Relaxed point defects in NbBO4 (I41/amd)

Each is one defect in a periodic cell, named by the atoms that it adds and removes. Nearby atoms may have rearranged, and its site needn't be the most stable one. Unless it was free, the lattice is the bulk crystal's, which may come from another functional.

One O vacancy (B16Nb16O63, charge +2), loosely relaxed in r2SCAN:
95
Lattice="6.2382 -6.2382 5.4742 6.2382 6.2382 5.4742 -6.2382 -6.2382 5.4742" pbc="T T T"
O -1.092 -1.467 2.438
O 1.093 -1.468 2.438
B 0 -1.512 3.426
Nb 3.152 1.554 3.422
O 3.114 -2.681 3.838
O 3.113 -0.451 3.842
O 0 -2.652 4.339
O 0 -0.423 4.381
Nb -0.001 -4.664 4.788
B 3.115 -1.568 4.789
O -4.282 -4.739 5.232
O -2.024 -4.673 5.207
O 2.023 -4.673 5.207
O 4.281 -4.739 5.23
O 2.017 1.556 5.207
O 4.251 1.552 5.211
O 2.002 -1.562 5.744
O 4.238 -1.58 5.731
B -3.131 -4.688 6.163
B 3.131 -4.688 6.162
Nb 0.001 -1.557 6.172
Nb 6.238 -1.55 6.156
B 3.129 1.553 6.158
Nb 6.238 4.519 6.18
O 6.239 -3.688 6.548
O 0 -5.78 6.561
O 0 -3.55 6.581
O 6.238 0.417 6.575
O 6.238 2.628 6.581
O -3.118 -5.795 7.112
O 3.117 -5.795 7.112
O -3.126 -3.572 7.104
O 3.125 -3.572 7.104
O 3.132 0.441 7.105
O 3.141 2.667 7.106
Nb -3.101 -7.804 7.523
Nb 3.101 -7.803 7.523
B 0 -4.674 7.509
Nb 3.112 -1.567 7.529
B 6.238 1.498 7.548
B 6.239 -4.313 7.749
O -1.11 -7.785 7.937
O 1.11 -7.786 7.938
O 5.133 -1.6 7.934
O 7.344 -1.6 7.934
O -1.108 -1.507 7.983
O 1.107 -1.507 7.984
O -1.108 -4.686 8.463
O 1.108 -4.686 8.463
O 5.13 -4.658 8.458
O 7.348 -4.658 8.458
O 5.128 1.541 8.473
O 7.348 1.54 8.474
B 0 -7.78 8.872
Nb 3.087 -4.684 8.895
B 6.238 -1.563 8.895
B 0 -1.535 8.932
Nb 3.13 1.544 8.895
Nb 9.345 1.543 8.896
O 3.125 -8.919 9.313
O 3.126 -6.69 9.318
O 3.107 -2.681 9.317
O 9.37 -2.682 9.316
O 3.131 -0.453 9.316
O 9.346 -0.453 9.316
O -0.001 -8.901 9.819
O 0 -6.687 9.834
O 0 -2.686 9.829
O 6.238 -2.682 9.839
O 6.238 -0.445 9.83
O -0.001 -0.414 9.981
Nb -0.001 -10.865 10.156
Nb -0.001 -4.71 10.237
B 3.124 -7.807 10.265
Nb 6.239 -4.683 10.307
B 3.116 -1.567 10.263
B 9.361 -1.567 10.263
O 1.987 -4.686 10.684
O 4.221 -4.682 10.681
O 2 -7.818 11.206
O 4.237 -7.8 11.22
O 1.996 -1.556 11.217
O 4.23 -1.571 11.207
O 8.247 -1.571 11.207
O 10.48 -1.557 11.217
B 3.108 -4.685 11.631
Nb 6.239 -1.545 11.613
O 6.238 -3.556 12.049
O 6.238 -5.784 12.055
O 3.106 -5.797 12.579
O 3.096 -3.572 12.58
Nb 3.126 -7.806 13.004
B 6.239 -4.668 12.973
O 5.123 -4.669 13.919
O 7.353 -4.669 13.92

One O vacancy (B16Nb16O63, charge +1, atomic moments summing to 0.8 μB), loosely relaxed in r2SCAN:
95
Lattice="6.2382 -6.2382 5.4742 6.2382 6.2382 5.4742 -6.2382 -6.2382 5.4742" pbc="T T T"
O -1.103 -1.463 2.443
O 1.103 -1.463 2.444
B 0 -1.513 3.405
Nb 3.153 1.556 3.423
O 3.111 -2.678 3.84
O 3.122 -0.447 3.845
O -0.001 -2.651 4.335
O -0.001 -0.424 4.377
Nb 0 -4.669 4.78
B 3.117 -1.565 4.788
O -4.255 -4.73 5.233
O -2.014 -4.675 5.207
O 2.014 -4.675 5.207
O 4.255 -4.73 5.234
O 2.015 1.556 5.208
O 4.244 1.558 5.212
O 2.003 -1.559 5.736
O 4.233 -1.573 5.735
Nb 6.238 4.604 6.134
B -3.122 -4.689 6.161
B 3.121 -4.689 6.162
Nb 0.001 -1.564 6.156
Nb 6.238 -1.547 6.15
B 3.127 1.556 6.159
O 0 -5.787 6.568
O 0 -3.56 6.573
O 6.239 -3.646 6.574
O 6.239 0.434 6.579
O 6.239 2.654 6.584
O -3.105 -5.794 7.114
O 3.104 -5.794 7.115
O -3.121 -3.571 7.105
O 3.12 -3.571 7.105
O 3.133 0.442 7.102
O 3.134 2.67 7.104
Nb -3.113 -7.804 7.525
Nb 3.113 -7.803 7.524
B 0 -4.678 7.511
Nb 3.115 -1.563 7.525
B 6.239 1.536 7.539
B 6.239 -4.333 7.736
O -1.111 -7.799 7.949
O 1.112 -7.799 7.95
O 5.131 -1.589 7.939
O 7.345 -1.589 7.939
O -1.112 -1.539 7.958
O 1.111 -1.539 7.958
O -1.109 -4.683 8.465
O 1.108 -4.683 8.466
O 5.129 -4.669 8.46
O 7.348 -4.669 8.46
O 5.126 1.548 8.473
O 7.351 1.548 8.473
B 0 -7.801 8.894
Nb 3.085 -4.682 8.895
B -0.001 -1.561 8.9
B 6.238 -1.561 8.898
Nb 3.116 1.55 8.895
Nb 9.36 1.55 8.897
O 3.128 -8.915 9.315
O 3.118 -6.686 9.32
O 3.115 -2.68 9.316
O 9.362 -2.68 9.316
O 3.137 -0.453 9.312
O 9.341 -0.453 9.311
O 0 -6.682 9.838
O -0.001 -2.692 9.818
O 6.238 -2.684 9.842
O 6.237 -0.45 9.838
O 0 -8.907 9.853
O -0.001 -0.453 9.904
Nb -0.001 -10.925 10.214
B 3.122 -7.803 10.263
Nb 0 -4.692 10.257
Nb 6.239 -4.688 10.314
B 3.124 -1.563 10.262
B 9.353 -1.563 10.261
O 1.994 -4.681 10.686
O 4.224 -4.683 10.682
O 2.005 -7.811 11.209
O 4.235 -7.798 11.211
O 4.235 -1.569 11.211
O 8.242 -1.569 11.21
O 2.007 -1.548 11.206
O 10.469 -1.548 11.206
B 3.111 -4.682 11.633
Nb 6.239 -1.555 11.632
O 6.238 -5.795 12.058
O 6.238 -3.568 12.061
O 3.105 -5.796 12.576
O 3.103 -3.569 12.578
Nb 3.122 -7.801 13
B 6.238 -4.683 13
O 5.116 -4.694 13.929
O 7.36 -4.695 13.93

One Nb vacancy (B16Nb15O64, charge -5), loosely relaxed in r2SCAN:
95
Lattice="6.2382 -6.2382 5.4742 6.2382 6.2382 5.4742 -6.2382 -6.2382 5.4742" pbc="T T T"
O -1.117 -1.561 2.48
O 1.118 -1.561 2.48
B 0.001 -1.56 3.421
Nb 3.14 1.579 3.423
O 3.101 -2.68 3.83
O 3.102 -0.441 3.83
O 0 -2.678 4.363
O 0 -0.443 4.362
Nb 0.002 -4.676 4.785
B 3.107 -1.56 4.815
O -4.212 -4.691 5.216
O -1.998 -4.682 5.218
O 2 -4.682 5.218
O 4.213 -4.692 5.216
O 2 1.56 5.218
O 4.214 1.57 5.217
O 1.951 -1.56 5.707
O 4.189 -1.56 5.701
Nb 6.24 4.679 6.112
B -3.116 -4.683 6.159
B 3.117 -4.683 6.159
Nb 0.002 -1.559 6.204
B 3.117 1.561 6.159
O 0.001 -5.799 6.593
O 6.24 -5.848 6.609
O 0.001 -3.585 6.576
O 6.24 -3.611 6.615
O 6.239 0.492 6.615
O 6.239 2.728 6.609
O -3.116 -5.8 7.1
O 3.117 -5.8 7.1
O -3.108 -3.585 7.101
O 3.108 -3.586 7.101
O 3.109 0.465 7.102
O 3.117 2.679 7.099
Nb 3.294 -1.561 7.447
Nb -3.122 -7.8 7.532
Nb 3.123 -7.798 7.531
B 6.24 -4.693 7.502
B 6.239 1.573 7.502
B 0.001 -4.674 7.55
O -1.122 -7.8 7.938
O 1.125 -7.8 7.939
O -1.126 -1.561 7.944
O 1.127 -1.561 7.944
O 5.063 -1.56 8.067
O 7.416 -1.56 8.068
O -1.127 -4.665 8.46
O 1.129 -4.665 8.46
O 5.121 -4.697 8.486
O 7.358 -4.698 8.486
O 5.12 1.579 8.486
O 7.358 1.579 8.487
B 6.239 -1.56 8.828
Nb 3.1 -4.658 8.895
B 0 -1.561 8.895
Nb 3.099 1.538 8.895
Nb 9.379 1.539 8.896
B 0.001 -7.799 8.962
O 3.139 -8.918 9.305
O 3.139 -6.68 9.304
O 3.106 -2.688 9.332
O 9.372 -2.689 9.331
O 3.107 -0.432 9.331
O 9.373 -0.432 9.331
O 0.001 -8.976 9.724
O 0 -6.622 9.722
O 0 -2.686 9.847
O 0 -0.434 9.846
O 6.239 -2.683 9.852
O 6.239 -0.437 9.851
B 3.115 -1.56 10.241
B 9.363 -1.56 10.24
Nb 0 -10.744 10.343
B 3.134 -7.798 10.289
Nb 0.001 -4.854 10.343
Nb 6.24 -4.682 10.259
O 2.027 -4.669 10.689
O 4.241 -4.678 10.692
O 2.052 -7.798 11.177
O 4.288 -7.798 11.182
O 2.025 -1.559 11.214
O 4.24 -1.559 11.199
O 8.239 -1.56 11.198
O 10.453 -1.56 11.214
B 3.123 -4.677 11.632
Nb 6.24 -1.561 11.633
O 6.239 -5.774 12.051
O 6.24 -3.56 12.066
O 3.131 -5.773 12.575
O 3.122 -3.56 12.573
Nb 2.944 -7.798 12.923
B 6.24 -4.684 13.024
O 5.111 -4.693 13.933
O 7.368 -4.693 13.935

One Nb vacancy (B16Nb15O64, charge -4, atomic moments summing to 0.9 μB), loosely relaxed in r2SCAN:
95
Lattice="6.2382 -6.2382 5.4742 6.2382 6.2382 5.4742 -6.2382 -6.2382 5.4742" pbc="T T T"
O -1.115 -1.561 2.477
O 1.117 -1.561 2.477
B 0.001 -1.56 3.421
Nb 3.134 1.574 3.422
O 3.105 -2.679 3.833
O 3.105 -0.442 3.833
O 0 -2.677 4.365
O 0 -0.444 4.365
Nb 0.003 -4.678 4.786
B 3.116 -1.56 4.814
O -4.211 -4.7 5.216
O -1.996 -4.683 5.216
O 1.998 -4.684 5.216
O 4.213 -4.7 5.216
O 1.998 1.562 5.216
O 4.213 1.578 5.216
O 1.961 -1.559 5.714
O 4.193 -1.56 5.712
Nb 6.239 4.68 6.116
B -3.112 -4.686 6.158
B 3.113 -4.686 6.159
Nb 0.003 -1.561 6.2
B 3.113 1.565 6.159
O 0.001 -5.799 6.591
O 6.24 -5.839 6.603
O 0.001 -3.583 6.584
O 6.24 -3.606 6.604
O 6.24 0.486 6.603
O 6.239 2.719 6.601
O -3.115 -5.801 7.101
O 3.116 -5.801 7.101
O -3.099 -3.586 7.101
O 3.1 -3.586 7.101
O 3.101 0.466 7.102
O 3.116 2.681 7.1
Nb 3.263 -1.561 7.446
Nb -3.12 -7.799 7.531
Nb 3.122 -7.797 7.529
B 0.001 -4.681 7.549
B 6.24 -4.683 7.502
B 6.239 1.563 7.501
O -1.121 -7.8 7.937
O 1.124 -7.8 7.937
O -1.126 -1.561 7.945
O 1.127 -1.561 7.946
O 5.074 -1.56 8.06
O 7.404 -1.56 8.061
O -1.121 -4.682 8.472
O 1.123 -4.681 8.472
O 5.121 -4.695 8.482
O 7.358 -4.694 8.482
O 5.121 1.576 8.482
O 7.357 1.576 8.482
B 6.238 -1.56 8.842
B 0.001 -7.8 8.946
Nb 3.106 -4.663 8.893
B 0 -1.561 8.896
Nb 3.105 1.543 8.895
Nb 9.373 1.544 8.898
O 3.136 -8.916 9.309
O 3.136 -6.681 9.309
O 3.119 -2.684 9.321
O 9.36 -2.684 9.321
O 3.118 -0.437 9.32
O 9.361 -0.437 9.32
O 0 -8.958 9.74
O 0.001 -6.639 9.738
O 0 -2.687 9.845
O 0 -0.434 9.844
O 6.239 -2.682 9.852
O 6.238 -0.437 9.851
B 3.12 -1.56 10.241
B 9.359 -1.56 10.241
Nb -0.001 -10.78 10.348
B 3.124 -7.798 10.29
Nb 0 -4.816 10.346
Nb 6.24 -4.68 10.258
O 2.027 -4.661 10.689
O 4.242 -4.677 10.69
O 2.047 -7.798 11.188
O 4.28 -7.798 11.189
O 2.022 -1.56 11.207
O 4.238 -1.559 11.2
O 8.24 -1.559 11.199
O 10.456 -1.56 11.207
B 3.127 -4.673 11.632
Nb 6.24 -1.56 11.63
O 6.239 -5.776 12.058
O 6.24 -3.56 12.064
O 3.139 -5.772 12.576
O 3.123 -3.558 12.574
Nb 2.976 -7.799 12.922
B 6.24 -4.677 13.024
O 5.117 -4.676 13.945
O 7.361 -4.676 13.946

One B vacancy (B15Nb16O64, charge -3), loosely relaxed in r2SCAN:
95
Lattice="6.2382 -6.2382 5.4742 6.2382 6.2382 5.4742 -6.2382 -6.2382 5.4742" pbc="T T T"
O -1.122 -1.571 2.476
O 1.12 -1.571 2.477
B -0.001 -1.562 3.4
Nb 3.051 1.559 3.464
O 3.121 -2.675 3.847
O 3.126 -0.46 3.848
O -0.001 -2.675 4.361
O -0.001 -0.46 4.353
Nb -0.001 -4.679 4.79
B 3.118 -1.56 4.788
O -4.22 -4.679 5.225
O -2.004 -4.679 5.217
O 2.003 -4.679 5.216
O 4.218 -4.679 5.225
O 4.232 1.559 5.229
O 2.007 1.56 5.286
O 2.003 -1.557 5.73
O 4.217 -1.551 5.73
Nb 6.237 -1.627 6.112
Nb 6.238 4.748 6.112
B -3.118 -4.679 6.179
B 3.116 -4.679 6.178
Nb 0 -1.548 6.15
B 3.131 1.559 6.181
O 6.238 -5.894 6.49
O 6.238 -3.463 6.489
O 0 -5.793 6.571
O 0 -3.565 6.571
O 6.238 0.449 6.584
O 6.238 2.671 6.583
O -3.109 -5.8 7.102
O 3.107 -5.8 7.102
O -3.109 -3.557 7.101
O 3.107 -3.557 7.101
O 3.135 0.443 7.126
O 3.135 2.677 7.125
Nb -3.133 -7.784 7.526
Nb 3.131 -7.783 7.526
B 0 -4.679 7.548
Nb 3.131 -1.574 7.526
B 6.238 1.56 7.503
O -1.118 -7.782 7.927
O 1.117 -7.782 7.928
O -1.117 -1.577 7.927
O 1.116 -1.577 7.927
O 5.116 -1.549 7.95
O 7.359 -1.549 7.951
O -1.112 -4.678 8.468
O 1.111 -4.678 8.468
O 5.124 1.56 8.481
O 7.351 1.56 8.481
O 5.023 -4.678 8.562
O 7.453 -4.678 8.562
B -0.001 -7.786 8.872
Nb 3.186 -4.678 8.938
B -0.001 -1.573 8.872
B 6.237 -1.558 8.874
Nb 3.106 1.56 8.904
Nb 9.37 1.56 8.904
O 3.117 -8.914 9.322
O 3.112 -6.699 9.322
O 3.111 -2.659 9.322
O 9.365 -2.659 9.322
O 3.117 -0.444 9.321
O 9.359 -0.444 9.321
O -0.001 -8.909 9.766
O -0.001 -6.685 9.823
O -0.001 -2.673 9.824
O 6.237 -2.659 9.827
O -0.001 -0.448 9.765
O 6.237 -0.444 9.835
Nb 6.238 -4.679 10.168
B 3.12 -7.798 10.263
Nb 0 -4.679 10.261
B 3.12 -1.559 10.263
B 9.356 -1.558 10.263
Nb -0.001 -10.918 10.359
O 2.006 -4.679 10.703
O 4.23 -4.679 10.76
O 2.02 -7.789 11.204
O 4.235 -7.795 11.205
O 2.019 -1.567 11.204
O 4.235 -1.561 11.205
O 8.24 -1.561 11.204
O 10.456 -1.567 11.204
Nb 6.238 -1.571 11.625
B 3.106 -4.679 11.654
O 6.238 -5.796 12.047
O 6.238 -3.562 12.046
O 3.102 -5.795 12.6
O 3.102 -3.562 12.599
Nb 3.106 -7.812 13
B 6.238 -4.678 13
O 5.121 -4.678 13.953
O 7.355 -4.678 13.954

One B vacancy (B15Nb16O64, charge -2, atomic moments summing to 0.9 μB), loosely relaxed in r2SCAN:
95
Lattice="6.2382 -6.2382 5.4742 6.2382 6.2382 5.4742 -6.2382 -6.2382 5.4742" pbc="T T T"
O -1.121 -1.573 2.469
O 1.119 -1.574 2.469
B -0.001 -1.559 3.396
Nb 3.065 1.562 3.449
O 3.124 -0.456 3.845
O 3.121 -2.675 3.851
O 0.005 -0.449 4.336
O -0.002 -2.67 4.359
Nb 0 -4.676 4.793
B 3.122 -1.558 4.79
O -4.22 -4.689 5.214
O -2.004 -4.685 5.214
O 2.007 -4.684 5.216
O 4.227 -4.675 5.225
O 4.231 1.555 5.224
O 1.999 1.551 5.252
O 2.007 -1.556 5.729
O 4.228 -1.55 5.739
Nb 0 -1.544 6.135
Nb 6.237 4.737 6.113
B -3.119 -4.682 6.17
B 3.12 -4.681 6.176
Nb 6.239 -1.527 6.155
B 3.122 1.554 6.17
O 6.239 -5.888 6.49
O 6.284 -3.471 6.492
O -0.001 -5.798 6.584
O 0.001 -3.567 6.567
O 6.24 0.461 6.588
O 6.237 2.675 6.58
O -3.114 -5.798 7.104
O 3.107 -5.8 7.106
O -3.109 -3.555 7.092
O 3.105 -3.557 7.1
O 3.127 0.441 7.118
O 3.12 2.672 7.115
Nb -3.135 -7.789 7.528
Nb 3.133 -7.788 7.528
B -0.001 -4.677 7.54
Nb 3.121 -1.575 7.527
B 6.239 1.581 7.519
O -1.116 -1.584 7.918
O 1.116 -1.585 7.92
O -1.115 -7.822 7.958
O 1.112 -7.824 7.959
O 5.124 -1.546 7.951
O 7.354 -1.543 7.956
O -1.114 -4.673 8.467
O 1.107 -4.677 8.468
O 5.029 -4.635 8.537
O 7.438 -4.593 8.526
O 5.124 1.568 8.478
O 7.351 1.569 8.482
B -0.002 -7.817 8.907
Nb 3.176 -4.678 8.933
B -0.001 -1.587 8.856
B 6.237 -1.549 8.894
Nb 3.109 1.561 8.898
Nb 9.368 1.562 8.904
O 3.118 -8.916 9.324
O 3.111 -6.697 9.319
O 3.113 -2.658 9.322
O 9.369 -2.657 9.319
O 3.123 -0.445 9.317
O 9.358 -0.443 9.32
O -0.002 -6.693 9.834
O -0.002 -2.678 9.819
O 6.231 -2.647 9.842
O -0.002 -0.468 9.757
O 6.236 -0.437 9.845
O -0.005 -8.938 9.86
Nb 6.225 -4.669 10.163
Nb 0.002 -10.997 10.332
B 3.117 -7.796 10.263
Nb -0.004 -4.665 10.252
B 3.122 -1.557 10.265
B 9.355 -1.557 10.265
O 2.001 -4.682 10.701
O 4.229 -4.684 10.743
O 2.012 -7.78 11.212
O 4.232 -7.791 11.202
O 2.018 -1.565 11.203
O 4.235 -1.555 11.216
O 8.239 -1.558 11.212
O 10.457 -1.566 11.205
Nb 6.238 -1.575 11.642
B 3.107 -4.681 11.652
O 6.239 -5.801 12.04
O 6.238 -3.571 12.042
O 3.102 -5.795 12.598
O 3.106 -3.564 12.596
Nb 3.117 -7.809 13
B 6.237 -4.686 12.993
O 5.123 -4.687 13.951
O 7.351 -4.688 13.952

One interstitial O atom (B16Nb16O65, charge -2), loosely relaxed in r2SCAN:
97
Lattice="6.2382 -6.2382 5.4742 6.2382 6.2382 5.4742 -6.2382 -6.2382 5.4742" pbc="T T T"
O 0.56 0.484 1.265
O 1.113 -1.605 2.464
O -1.113 -1.454 2.473
B 0.011 -1.536 3.399
Nb 3.165 1.573 3.445
O 3.066 -2.614 3.797
O 3.113 -0.411 3.851
O -0.028 -2.651 4.361
O 0.077 -0.425 4.369
Nb -0.001 -4.669 4.779
B 3.126 -1.536 4.78
O -1.977 -4.683 5.22
O 1.983 -4.666 5.224
O -4.179 -4.589 5.211
O 4.143 -4.254 5.181
O 2.033 1.589 5.248
O 4.246 1.552 5.243
O 4.999 -6.222 5.498
O 2.032 -1.566 5.727
O 4.246 -1.529 5.729
Nb 6.201 4.833 6.094
B -3.091 -4.647 6.168
B 3.114 -4.593 6.152
Nb 0.032 -1.553 6.154
Nb 6.269 -1.572 6.151
B 3.128 1.56 6.194
O 0.015 -5.781 6.6
O -0.015 -3.562 6.575
O 6.239 -3.573 6.605
O 6.268 0.455 6.587
O 6.241 2.688 6.574
O -3.065 -5.759 7.123
O 3.128 -5.76 7.079
O -3.052 -3.536 7.115
O 3.114 0.435 7.122
O 3.1 -3.545 7.155
O 3.068 2.639 7.176
Nb -3.141 -7.776 7.519
Nb 3.133 -7.81 7.526
B 0.024 -4.664 7.542
Nb 3.167 -1.548 7.53
B 6.242 1.592 7.519
B 6.39 -4.661 7.561
O 1.178 -1.715 7.876
O 5.161 -1.559 7.948
O -1.11 -7.783 7.975
O 1.121 -7.801 7.972
O 7.379 -1.559 7.959
O -1.042 -1.474 7.984
O -1.079 -4.654 8.5
O 1.139 -4.655 8.489
O 5.196 -4.744 8.462
O 5.128 1.568 8.472
O 7.359 1.586 8.477
O 7.416 -4.498 8.573
B 0.004 -7.806 8.93
Nb 3.164 -4.682 8.89
B 0.149 -1.556 8.887
B 6.264 -1.551 8.906
Nb 3.097 1.561 8.929
Nb 9.37 1.596 8.921
O 3.184 -8.88 9.327
O 3.119 -6.663 9.326
O 3.187 -2.678 9.333
O 9.339 -2.669 9.294
O 3.171 -0.456 9.325
O 9.371 -0.454 9.371
O 0.55 -0.461 9.711
O 0.003 -2.642 9.843
O 6.253 -0.434 9.847
O 0.002 -8.903 9.875
O 0.028 -6.67 9.861
O 6.221 -2.652 9.873
B 3.15 -7.775 10.275
Nb 6.27 -4.66 10.293
Nb 0.031 -4.641 10.301
B 3.149 -1.567 10.281
B 9.353 -1.621 10.297
Nb -0.041 -11.048 10.358
O 2.045 -4.661 10.692
O 4.267 -4.704 10.698
O 2.046 -7.791 11.229
O 4.267 -7.748 11.225
O 2.061 -1.624 11.237
O 4.261 -1.531 11.23
O 8.221 -1.548 11.224
O 10.385 -1.956 11.265
B 3.149 -4.677 11.647
Nb 6.239 -1.546 11.667
O 6.314 -5.79 12.079
O 6.211 -3.564 12.088
O 3.119 -5.788 12.596
O 3.184 -3.573 12.596
Nb 3.164 -7.768 13.035
B 6.249 -4.68 13.05
O 5.125 -4.759 13.976
O 7.351 -4.613 13.985

One interstitial O atom (B16Nb16O65, charge -1, atomic moments summing to 0.9 μB), loosely relaxed in r2SCAN:
97
Lattice="6.2382 -6.2382 5.4742 6.2382 6.2382 5.4742 -6.2382 -6.2382 5.4742" pbc="T T T"
O 0.637 0.485 1.27
O 1.127 -1.643 2.47
O -1.099 -1.515 2.478
B 0.02 -1.563 3.414
Nb 3.168 1.581 3.443
O 3.088 -2.62 3.8
O 3.117 -0.414 3.845
O -0.017 -2.667 4.37
O 0.079 -0.439 4.361
Nb -0.005 -4.68 4.782
B 3.131 -1.537 4.779
O -1.988 -4.682 5.215
O -4.19 -4.569 5.191
O 1.968 -4.649 5.207
O 4.134 -4.348 5.156
O 2.033 1.579 5.241
O 4.251 1.563 5.231
O 2.033 -1.563 5.731
O 4.251 -1.539 5.727
O 5.141 -6.037 6.045
B 3.081 -4.598 6.144
Nb 6.249 4.76 6.143
B -3.099 -4.638 6.159
Nb 0.032 -1.562 6.155
Nb 6.265 -1.561 6.154
B 3.135 1.565 6.18
O 0.016 -5.788 6.596
O -0.002 -3.566 6.577
O 6.232 -3.577 6.598
O 6.263 0.449 6.58
O 6.239 2.677 6.574
O -3.089 -5.756 7.113
O 3.037 -5.759 7.078
O -3.065 -3.535 7.108
O 3.111 -3.542 7.136
O 3.129 0.445 7.113
O 3.096 2.66 7.144
Nb -3.114 -7.774 7.517
Nb 3.135 -7.795 7.515
B 0.027 -4.67 7.535
Nb 3.155 -1.542 7.529
B 6.24 1.577 7.519
B 6.385 -4.631 7.581
O 1.162 -1.651 7.91
O 5.155 -1.553 7.948
O -1.1 -7.795 7.969
O 1.128 -7.815 7.962
O 7.378 -1.556 7.959
O -1.064 -1.537 7.965
O 5.204 -4.758 8.452
O -1.08 -4.664 8.489
O 1.137 -4.657 8.489
O 5.128 1.559 8.469
O 7.355 1.574 8.466
O 7.416 -4.483 8.57
B 0.017 -7.816 8.918
Nb 3.158 -4.678 8.879
B 0.088 -1.58 8.886
B 6.259 -1.554 8.905
Nb 3.112 1.573 8.907
Nb 9.354 1.6 8.899
O 3.174 -8.881 9.314
O 3.13 -6.667 9.311
O 3.184 -2.673 9.324
O 9.345 -2.659 9.291
O 3.127 -0.444 9.325
O 9.428 -0.431 9.372
O 0.03 -6.685 9.849
O 0.265 -0.465 9.774
O 6.258 -0.439 9.845
O 0.015 -8.919 9.869
O 0.028 -2.666 9.852
O 6.217 -2.66 9.867
Nb -0.023 -10.986 10.329
B 3.148 -7.777 10.265
Nb 0.033 -4.659 10.285
Nb 6.269 -4.671 10.293
B 3.148 -1.56 10.269
B 9.365 -1.594 10.275
O 2.045 -4.669 10.686
O 4.267 -4.699 10.683
O 2.039 -7.789 11.219
O 4.262 -7.758 11.214
O 10.432 -1.821 11.218
O 2.053 -1.607 11.222
O 8.235 -1.556 11.208
O 4.261 -1.525 11.219
B 3.154 -4.677 11.633
Nb 6.251 -1.554 11.655
O 6.283 -5.8 12.073
O 6.224 -3.571 12.081
O 3.136 -5.787 12.586
O 3.18 -3.567 12.58
Nb 3.159 -7.77 13.02
B 6.25 -4.689 13.036
O 5.139 -4.73 13.985
O 7.357 -4.66 13.972

One interstitial Nb atom (B16Nb17O64, charge +5), loosely relaxed in r2SCAN:
97
Lattice="6.2382 -6.2382 5.4742 6.2382 6.2382 5.4742 -6.2382 -6.2382 5.4742" pbc="T T T"
Nb 1.56 0.278 1.812
O 1.051 -1.521 2.416
O -1.155 -1.655 2.467
B -0.12 -1.576 3.457
Nb 3.342 1.698 3.562
O 3.001 -0.435 3.704
O 3.131 -2.697 3.859
O -0.041 -0.4 4.303
O 0.011 -2.658 4.361
Nb 0.012 -4.669 4.777
B 3.07 -1.533 4.773
O -2.008 -4.545 5.133
O 1.987 -4.685 5.214
O 4.203 -4.695 5.162
O 2.064 1.56 5.22
O 4.314 1.582 5.286
O -4.319 -4.809 5.55
O 1.986 -1.527 5.716
O 4.214 -1.467 5.676
B -2.934 -4.517 6.149
Nb 6.082 4.492 6.069
B 3.083 -4.667 6.158
Nb -0.011 -1.546 6.156
Nb 6.216 -1.517 6.155
B 3.132 1.567 6.193
O 6.005 -3.54 6.508
O -0.027 -5.783 6.558
O 5.93 -5.766 6.62
O 0.015 -3.556 6.571
O 6.262 0.432 6.584
O 6.313 2.638 6.564
O 3.161 -5.771 7.109
O -2.781 -5.739 7.095
O -2.976 -3.521 7.14
O 3.134 -3.545 7.085
O 3.135 0.461 7.116
O 3.12 2.691 7.109
B 5.588 -4.527 7.296
Nb -2.872 -8.038 7.538
B 0.05 -4.668 7.494
Nb 3.105 -1.543 7.515
B 6.25 1.523 7.533
Nb 3.089 -7.775 7.554
O 1.14 -7.767 7.932
O 5.104 -1.567 7.94
O 7.339 -1.601 7.921
O -1.115 -1.533 7.946
O 1.112 -1.521 7.934
O -1.042 -7.808 7.968
O 1.156 -4.696 8.441
O 5.136 1.575 8.443
O -1.027 -4.674 8.503
O 5.077 -4.555 8.518
O 7.516 -4.593 8.502
O 7.358 1.553 8.47
B 0.092 -7.797 8.906
Nb 3.089 -4.651 8.911
B 6.232 -1.567 8.87
B 0.009 -1.537 8.866
Nb 9.314 1.505 8.905
Nb 3.148 1.574 8.851
O 3.032 -8.927 9.333
O 3.132 -6.678 9.316
O 3.02 -2.639 9.345
O 9.351 -2.632 9.342
O 3.135 -0.398 9.334
O 9.333 -0.434 9.309
O 0.058 -8.908 9.829
O 0.039 -6.681 9.826
O 0.018 -2.708 9.796
O 6.281 -2.679 9.834
O 6.23 -0.441 9.814
O -0.008 -0.46 9.869
Nb -0.079 -10.888 10.157
B 3.103 -7.794 10.266
Nb 0.097 -4.735 10.253
Nb 6.266 -4.646 10.309
B 3.124 -1.51 10.255
B 9.313 -1.514 10.26
O 2.03 -4.73 10.693
O 4.257 -4.673 10.692
O 1.995 -7.803 11.222
O 4.231 -7.791 11.193
O 4.263 -1.632 11.179
O 10.434 -1.55 11.191
O 8.236 -1.514 11.208
O 2.023 -1.374 11.309
B 3.156 -4.752 11.611
Nb 6.288 -1.528 11.583
O 6.271 -5.768 12.04
O 6.286 -3.543 12.058
O 3.146 -5.815 12.573
O 3.077 -3.623 12.554
Nb 3.117 -7.775 12.978
B 6.268 -4.668 12.983
O 5.119 -4.646 13.9
O 7.363 -4.687 13.978
